Relaxed crystal structures

MnIr2 (Immm), relaxed in r2SCAN:
{"group": "Immm", "cell": {"a": 2.719, "b": 8.158, "c": 3.738}, "sites": [["Mn", "2a", 0, 0, 0], ["Ir", "4g", 0, 0.3377, 0]]}
